Relaxed structures from a DFT study of an N dangling bond (backed by two Si) near the interface of Si3N4 on the polar faces of Al0.25Ga0.75N

They can include metastable forms and reference structures, such as a clean host or a free molecule. Learned potentials proposed many of the starting structures, and made any amorphous part.

A periodic cell (Al40Ga110H41N292Si100, net moment 1 μB), relaxed in HSE06:
583
Lattice="11.0371 11.4701 0 -11.9201 11.4701 0 -0.3003 -0.2072 23.7841" pbc="T T T"
H -4.17 10.311 0.02
H 7.295 10.317 0.02
N 0.043 6.634 0.536
N -1.716 12.662 0.472
N 9.758 12.675 0.472
N -0.401 18.1 0.531
N -2.302 4.414 0.675
N -2.74 15.871 0.669
N 0.753 3.526 0.835
N 2.128 8.901 0.847
N -0.91 9.681 0.827
N -7.173 11.077 0.768
N 4.309 11.078 0.771
N -4.926 13.449 0.799
N 6.553 13.452 0.8
N -8.086 14.186 0.83
N 3.393 14.185 0.828
N 0.312 14.989 0.832
N -5.826 16.496 0.762
N 5.649 16.498 0.762
N 1.682 20.371 0.844
N -1.356 21.153 0.826
N -3.172 7.374 0.919
N -6.234 8.042 0.914
N 5.247 8.042 0.914
N -3.611 18.841 0.917
N 3.103 5.807 0.962
N -4.005 10.419 1.008
N 7.474 10.421 1.006
N -10.283 11.888 0.956
N 1.2 11.886 0.964
N 2.659 17.276 0.962
Ga -3.172 13.961 1.237
Ga 8.304 13.971 1.242
Ga -1.337 7.861 1.333
Al -2.223 10.966 1.32
Al 9.254 10.972 1.317
Ga -1.777 19.328 1.331
Al 0.407 1.681 1.355
Ga -0.525 4.874 1.395
Ga -3.644 5.576 1.441
Ga 1.792 7.053 1.376
Al 0.842 10.19 1.425
Ga -5.38 11.742 1.419
Ga 6.1 11.745 1.423
Ga -8.556 12.365 1.434
Ga 2.926 12.365 1.436
Al -0.033 13.146 1.356
Ga -6.229 14.66 1.395
Ga 5.247 14.662 1.395
Ga -0.964 16.34 1.389
Ga -4.08 17.039 1.436
Ga 1.347 18.521 1.372
Al 0.398 21.661 1.422
Ga 2.582 4.096 1.457
Al 4.767 6.268 1.452
Ga -4.49 8.631 1.545
Ga 6.991 8.63 1.544
Ga -7.577 9.33 1.494
Ga 3.905 9.331 1.496
Ga 2.138 15.564 1.454
Al 4.323 17.739 1.453
N -2.249 10.936 3.237
N 9.229 10.939 3.234
N -3.126 13.984 3.249
N 0.359 1.758 3.271
N -2.685 2.517 3.251
N -0.513 4.848 3.307
N -1.375 7.841 3.293
N 0.863 10.075 3.332
N -0.083 13.226 3.272
N -0.955 16.316 3.303
N -1.816 19.311 3.291
N 0.421 21.547 3.329
N 2.576 4.055 3.404
N -3.652 5.548 3.365
N -6.651 6.329 3.373
N 4.829 6.329 3.373
N 1.735 7.113 3.372
N -7.58 9.322 3.419
N 3.9 9.322 3.421
N -5.392 11.674 3.368
N 6.088 11.675 3.37
N -8.425 12.426 3.381
N 3.056 12.426 3.383
N -6.257 14.791 3.354
N 5.221 14.792 3.354
N 2.134 15.524 3.402
N -4.091 17.016 3.361
N 1.292 18.583 3.369
N -4.529 8.613 3.453
N 6.951 8.613 3.451
Ga -1.379 1.244 3.94
Ga -2.275 4.288 3.95
Al 3.044 5.829 3.919
Ga -0.93 9.647 3.932
Ga -10.232 11.918 3.914
Ga 1.248 11.917 3.914
Ga -1.821 12.712 3.94
Ga -4.92 13.482 3.924
Ga 6.558 13.484 3.926
Ga -2.715 15.755 3.947
Al 2.6 17.299 3.917
Ga -1.372 21.117 3.93
Ga 0.804 3.522 3.964
Ga -0.032 6.609 3.992
Ga -3.147 7.342 3.977
Al -6.262 8.079 4.014
Al 5.218 8.079 4.014
Al 2.142 8.854 3.998
Ga -4.024 10.434 3.969
Ga 7.456 10.435 3.969
Ga -7.133 11.143 4.033
Ga 4.347 11.144 4.035
Ga -8.015 14.225 3.987
Ga 3.463 14.226 3.987
Ga 0.363 14.991 3.962
Al -5.829 16.525 3.972
Al 5.648 16.526 3.973
Ga -0.474 18.077 3.99
Ga -3.587 18.81 3.975
Al 1.698 20.324 3.996
N 3.001 5.842 5.847
N 2.558 17.312 5.845
N -1.38 1.227 5.893
N 0.775 3.544 5.919
N -2.226 4.3 5.9
N -0.03 6.558 5.942
N -3.142 7.359 5.913
N -6.286 8.128 5.893
N 5.194 8.128 5.893
N -9.314 8.851 5.897
N 2.166 8.851 5.899
N -0.942 9.65 5.883
N -4.055 10.454 5.921
N 7.424 10.454 5.92
N -10.225 11.931 5.889
N 1.254 11.93 5.889
N -1.822 12.696 5.893
N -4.931 13.427 5.897
N 6.548 13.428 5.899
N -8.024 14.22 5.928
N 3.455 14.22 5.929
N 0.334 15.013 5.918
N -2.667 15.768 5.897
N -5.811 16.512 5.857
N 5.667 16.512 5.858
N -0.472 18.027 5.94
N -3.584 18.829 5.912
N -1.384 21.12 5.881
N -7.109 11.129 5.984
N 4.37 11.129 5.985
Ga -2.716 2.498 6.511
Ga 2.57 4.051 6.52
Al -0.495 4.801 6.522
Ga -3.604 5.557 6.497
Ga -6.705 6.319 6.513
Ga 4.775 6.319 6.513
Al 1.723 7.093 6.49
Ga -1.365 7.873 6.534
Ga -4.502 8.643 6.504
Ga 6.977 8.643 6.503
Al -7.583 9.364 6.522
Al 3.896 9.364 6.523
Ga -10.646 10.146 6.545
Ga 0.833 10.146 6.546
Ga -2.267 10.916 6.543
Ga 9.212 10.916 6.542
Al -5.372 11.683 6.53
Al 6.108 11.683 6.53
Ga -3.157 13.967 6.511
Ga -6.25 14.728 6.53
Ga 5.228 14.728 6.531
Ga 2.128 15.521 6.519
Al -0.937 16.27 6.521
Ga -4.045 17.026 6.496
Al 1.281 18.563 6.488
Ga -1.806 19.342 6.532
Ga 0.386 1.737 6.555
Ga -8.467 12.434 6.562
Ga 3.012 12.434 6.562
Ga -0.055 13.207 6.555
N -0.487 4.789 8.418
N -3.652 5.552 8.433
N 1.726 7.094 8.38
N -4.534 8.625 8.448
N 6.946 8.625 8.448
N -7.557 9.328 8.412
N 3.923 9.328 8.413
N -5.383 11.685 8.434
N 6.096 11.685 8.435
N -0.929 16.259 8.417
N -4.093 17.022 8.432
N 1.284 18.564 8.379
N 0.417 1.7 8.526
N -2.721 2.501 8.453
N 2.611 4.007 8.481
N -6.653 6.314 8.473
N 4.827 6.314 8.473
N -1.373 7.909 8.475
N -10.633 10.19 8.518
N 0.846 10.189 8.519
N -2.268 10.913 8.494
N 9.212 10.914 8.494
N -8.497 12.47 8.524
N 2.982 12.47 8.524
N -0.025 13.169 8.526
N -3.163 13.971 8.453
N -6.289 14.753 8.489
N 5.19 14.753 8.489
N 2.17 15.477 8.48
N -1.815 19.379 8.473
Ga -2.28 4.309 9.028
Al -5.373 5.031 9.05
Ga -0.039 6.602 9.025
Ga -3.166 7.358 9.016
Al -6.257 8.088 9.027
Al 5.223 8.088 9.027
Ga -2.721 15.779 9.027
Al -5.814 16.502 9.05
Ga -0.48 18.071 9.024
Ga -3.607 18.828 9.015
Ga -1.391 1.235 9.107
Ga 0.843 3.515 9.129
Ga 3.022 5.814 9.089
Ga -9.325 8.856 9.107
Ga 2.154 8.856 9.108
Ga -4.052 10.407 9.084
Ga 7.427 10.407 9.084
Ga -7.168 11.132 9.062
Ga 4.311 11.132 9.063
Ga -1.833 12.704 9.107
Ga -4.94 13.468 9.09
Ga 6.54 13.468 9.091
Al -8.023 14.227 9.101
Al 3.456 14.227 9.101
Ga 0.402 14.984 9.128
Ga 2.579 17.283 9.088
Ga -0.919 9.692 9.19
Al -10.203 11.922 9.165
Al 1.276 11.922 9.165
Ga -1.361 21.162 9.189
N -5.352 4.999 10.943
N -0.02 6.641 10.949
N -3.138 7.379 10.924
N -6.27 8.083 10.915
N 5.211 8.083 10.916
N -5.793 16.469 10.944
N -0.461 18.11 10.947
N -3.579 18.849 10.923
N -2.284 4.312 10.952
N 2.963 5.841 11.037
N -4.05 10.409 11.048
N 7.43 10.409 11.048
N -7.215 11.045 11.003
N 4.265 11.045 11.004
N -8.019 14.235 11.001
N 3.46 14.234 11.001
N -2.726 15.781 10.951
N 2.521 17.31 11.036
N -1.411 1.294 11.051
N 0.818 3.497 11.126
N -9.304 8.805 11.075
N 2.177 8.805 11.077
N -10.235 11.921 11.087
N 1.245 11.92 11.088
N -1.853 12.763 11.051
N -4.884 13.45 11.061
N 6.596 13.449 11.062
N 0.378 14.965 11.125
N -0.923 9.753 11.21
N -1.365 21.223 11.208
Ga -0.512 4.865 11.527
Ga -0.953 16.333 11.525
Al 0.353 1.708 11.645
Al -2.693 2.578 11.577
Ga -3.62 5.617 11.58
Ga -6.698 6.269 11.556
Ga 4.782 6.27 11.557
Ga -1.384 7.898 11.603
Ga -4.499 8.593 11.563
Ga 6.982 8.593 11.564
Al -7.555 9.263 11.598
Al 3.925 9.263 11.6
Ga -5.457 11.637 11.591
Ga 6.023 11.636 11.592
Al -0.089 13.177 11.644
Al -3.135 14.047 11.577
Ga -6.253 14.698 11.627
Ga 5.226 14.697 11.627
Ga -4.06 17.088 11.581
Ga -1.824 19.368 11.602
Al 1.666 7.071 11.676
Ga -8.447 12.435 11.702
Ga 3.033 12.434 11.702
Al 1.225 18.541 11.674
Ga 2.602 4.057 11.78
Ga -2.349 11.025 11.753
Ga 9.13 11.026 11.753
Ga 2.161 15.526 11.78
Ga -10.539 10.116 11.864
Ga 0.941 10.116 11.865
H 0.237 1.51 13.224
H -0.203 12.977 13.223
H -8.215 12.592 13.284
H 3.265 12.588 13.286
N -2.537 2.946 13.383
N -4.51 8.273 13.45
N -5.827 11.497 13.424
N 5.654 11.495 13.426
N -2.978 14.414 13.383
N -0.686 5.201 13.454
N -3.407 5.765 13.494
N -6.474 6.1 13.454
N 5.007 6.102 13.455
N 1.383 7.157 13.549
N -1.499 7.812 13.495
N 6.974 8.273 13.451
N -1.125 16.667 13.452
N -3.845 17.235 13.495
N 0.943 18.626 13.546
N -1.936 19.28 13.494
N -7.431 8.686 13.552
N 4.051 8.686 13.554
N 2.943 4.283 13.658
N -6.354 14.61 13.733
N 5.129 14.608 13.732
N 2.505 15.747 13.658
N -9.914 9.833 13.815
N 1.569 9.832 13.816
N -2.903 11.475 13.809
N 8.578 11.477 13.808
H -0.022 4.537 13.878
Si -2.329 4.565 13.929
H -7.223 9.618 13.943
H 4.258 9.619 13.944
H -5.384 14.866 13.947
H 6.099 14.863 13.945
Si -2.769 16.033 13.929
H -0.461 16.003 13.876
Si -3.095 7.407 14.005
Si -6 7.611 14.04
Si 5.483 7.613 14.042
Si -3.531 18.877 14.007
Si -0.225 6.843 14.115
Si -0.663 18.308 14.113
Si -7.377 16.124 14.216
Si 4.105 16.12 14.216
H 0.447 2.654 14.309
Si 2.377 8.347 14.314
H 0.009 14.118 14.306
Si 1.932 19.817 14.313
H -2.165 10.982 14.361
H 9.317 10.985 14.36
Si -4.527 11.197 14.488
Si 6.955 11.196 14.49
Si -6.313 12.826 14.454
Si 5.169 12.825 14.455
Si -3.079 13.197 14.569
Si 8.4 13.198 14.568
N 0.55 3.395 15.011
N 0.112 14.859 15.008
Si 2.168 3.914 15.125
Si -10.586 10.608 15.111
Si 0.895 10.603 15.113
Si 1.731 15.376 15.124
N -4.66 12.862 15.151
N 6.821 12.862 15.152
N -10.397 12.279 15.38
N 1.087 12.273 15.384
N -0.807 10.656 15.53
N -1.252 22.128 15.533
N -2.278 4.32 15.597
N -2.716 15.786 15.595
N -3.031 7.851 15.713
N -8.559 14.222 15.708
N 2.927 14.216 15.707
N -3.462 19.324 15.714
N -1.38 1.845 15.769
N -5.803 7.657 15.751
N 5.683 7.659 15.753
N -4.902 10.183 15.785
N 6.585 10.183 15.788
N 4.22 11.949 15.77
N -7.268 11.952 15.766
N -1.819 13.309 15.767
N -0.398 6.799 15.868
N -7.229 16.315 15.948
N 4.255 16.309 15.948
N -0.834 18.26 15.865
Si -0.864 3.466 16.029
N -8.682 8.049 16.005
N 2.804 8.05 16.006
Si -1.303 14.93 16.025
Si -0.099 0.814 16.137
Si -0.537 12.28 16.139
Si -8.902 12.661 16.142
Si 2.584 12.655 16.143
H -2.444 5.112 16.201
H -2.881 16.576 16.203
N 1.936 5.264 16.253
Si -4.458 8.593 16.287
Si 7.03 8.592 16.29
N 1.5 16.725 16.251
Si -1.688 7.594 16.748
Si -7.117 7.935 16.745
Si 4.368 7.937 16.746
N -10.203 10.027 16.749
Si -2.119 19.054 16.748
N 1.272 10.013 16.752
Si -6.223 10.872 16.771
Si 5.267 10.872 16.777
Si -7.398 14.826 16.842
Si 4.087 14.819 16.843
H -5.517 13.538 16.927
H 5.968 13.531 16.927
Si 0.483 5.765 17.006
Si 0.045 17.223 17.004
Si 3.429 5.406 17.055
Si 2.991 16.868 17.056
Si -0.377 10.2 17.151
Si -0.815 21.674 17.151
Si -8.979 9.165 17.445
Si 2.504 9.165 17.448
N -7.248 9.582 17.374
N 4.236 9.583 17.377
N -0.416 4.228 17.469
N -0.854 15.687 17.466
N -6.244 13.841 17.579
N 5.243 13.835 17.581
H -4.669 6.059 17.706
H -5.111 17.524 17.696
N -1.217 8.932 17.784
N -9.336 12.838 17.788
N 2.15 12.83 17.788
N -1.628 20.388 17.788
N -0.15 0.32 17.861
N -0.585 11.785 17.862
N -2.52 17.903 17.943
N -2.078 6.447 17.952
N 4.045 6.712 17.953
N -4.412 8.778 18.002
N 7.076 8.774 18.005
N -5.099 11.6 18.024
N 6.399 11.597 18.032
N 3.603 18.178 17.951
N 3.485 4.018 18.061
N 3.049 15.48 18.062
H -9.895 12.101 18.19
H 1.582 12.097 18.184
N 0.604 6.772 18.436
N 0.16 18.22 18.437
H 8.305 13.631 18.535
H -3.184 13.617 18.57
Si -3.99 17.465 18.65
Si -3.545 6.002 18.656
Si -4.133 10.374 18.721
Si 7.364 10.366 18.73
Si -9.254 14.211 18.797
Si 2.229 14.202 18.798
Si -1.413 3.908 18.91
Si -1.856 15.363 18.905
N -1.822 2.224 18.982
Si -6.032 12.759 19.006
Si 5.46 12.756 19.01
N -2.261 13.684 18.984
N -3.121 4.439 19.205
Si -0.906 6.545 19.227
N -9.374 8.848 19.184
N 2.123 8.852 19.199
N -3.565 15.902 19.198
Si -1.352 17.987 19.227
Si -1.117 0.693 19.276
N -2.531 10.701 19.338
Si -1.55 12.156 19.285
N 8.973 10.68 19.353
Si -1.401 9.35 19.485
Si -1.816 20.772 19.488
Si -4.978 8.134 19.567
Si 6.5 8.129 19.568
Si 4.269 6.286 19.671
Si 3.828 17.753 19.67
N 1.294 3.042 19.827
Si 1.603 7.279 19.791
N -6.949 11.412 19.81
N 4.541 11.408 19.812
N 0.859 14.494 19.831
Si 1.159 18.736 19.786
N -0.543 5.006 19.93
N -0.986 16.452 19.93
N -8.111 13.772 19.978
N 3.379 13.766 19.975
N -6.502 16.382 20.027
N 4.984 16.383 20.027
N 2.556 5.871 20.13
N -3.963 6.883 20.101
N -6.584 7.927 20.12
N 4.893 7.931 20.122
N 2.12 17.332 20.125
N -4.424 18.334 20.099
N -1.564 7.82 20.178
N -4.847 9.763 20.167
N 6.64 9.756 20.171
N -5.529 13.96 20.22
N 5.957 13.961 20.225
N -2.025 19.247 20.17
Si -4.373 4.06 20.296
N 1.7 11.791 20.344
Si -4.818 15.527 20.291
N -0.028 9.885 20.414
Si -9.765 10.068 20.422
Si 1.714 10.077 20.437
N -9.787 11.796 20.359
N -0.472 21.364 20.439
Si 1.124 4.671 20.469
Si 0.683 16.124 20.468
Si -6.701 9.746 20.65
Si -7.029 14.844 20.611
Si 4.454 14.843 20.61
Si 4.783 9.744 20.653
Si -8.155 12.209 20.654
Si 3.333 12.205 20.651
Si 1.125 1.607 20.906
Si 0.681 13.049 20.907
N -0.492 0.94 21
N -0.923 12.364 20.985
H -0.829 22.177 20.953
Si -2.78 7.394 21.326
Si -3.229 18.842 21.318
N 0.699 7.383 21.411
H 0.136 8.231 21.38
N 0.253 18.83 21.398
H -0.294 19.689 21.35
N -8.343 9.893 21.517
N 3.139 9.894 21.525
Si -4.224 10.097 21.766
Si 7.263 10.091 21.768
N -4.131 4.331 22.033
N -3.547 11.742 22.021
N 7.933 11.746 22.022
N -4.572 15.788 22.03
N 0.772 4.837 22.183
N -1.931 6.042 22.211
N -3.292 8.748 22.182
N 8.198 8.739 22.176
N 0.331 16.292 22.182
N -2.375 17.492 22.208
N -5.953 10.153 22.252
N 5.532 10.15 22.255
H -4.345 12.301 22.339
H 7.128 12.292 22.343
N -7.858 12.414 22.331
N 3.626 12.412 22.329
N -7.413 15.116 22.267
N 4.065 15.115 22.265
Si -1.668 1.258 22.377
N 1.666 2.304 22.394
N -1.37 3.041 22.38
H -6.02 6.141 22.394
H 5.472 6.138 22.392
Si -2.096 12.695 22.37
N 1.224 13.756 22.393
N -1.805 14.482 22.372
Si -0.166 6.246 22.501
Si -0.609 17.703 22.491
Si -2.52 4.413 22.687
Si -2.959 15.863 22.679
Si -7.431 10.831 22.803
Si 4.053 10.831 22.806
Si -6.154 16.218 22.791
Si 5.319 16.222 22.791
Si 0.368 3.356 22.895
Si -8.5 13.886 22.894
Si 2.978 13.881 22.892
Si -0.073 14.809 22.892
H 1.894 8.684 23.611
H -1.247 9.469 23.588
H 1.451 20.153 23.609
H -1.703 20.928 23.588
H -3.528 7.332 23.694
H -6.503 7.887 23.679
H 4.977 7.887 23.679
H -3.965 18.799 23.692
